Relaxed surfaces of N5Hf8Al2Cd2 (R3m)

Miller indices refer to the conventional cell with roughly a = 3.2 Å, c = 88.9 Å. A slab's termination, or an adsorbate's site, needn't be the most stable one. Unless it was free, the lattice is the bulk crystal's, which may come from another functional.

A (0001) slab (2 Al, 2 Cd, 8 Hf and 5 N atoms), relaxed in r2SCAN:
17
Lattice="3.1886 0 0 -1.5943 2.7614 0 0 0 42.0591" pbc="T T F"
Cd 0 0 7.497
Hf 0 1.841 9.944
N 1.594 0.92 11.192
Hf 0 0 12.477
Al 0 1.841 14.762
Hf 0 0 17.054
N 1.594 0.92 18.36
Hf 0 1.841 19.593
N 0 0 21.031
Hf 0 1.841 22.469
N 1.594 0.92 23.702
Hf 0 0 25.008
Al 0 1.841 27.3
Hf 0 0 29.585
N 1.594 0.92 30.87
Hf 0 1.841 32.118
Cd 0 0 34.566
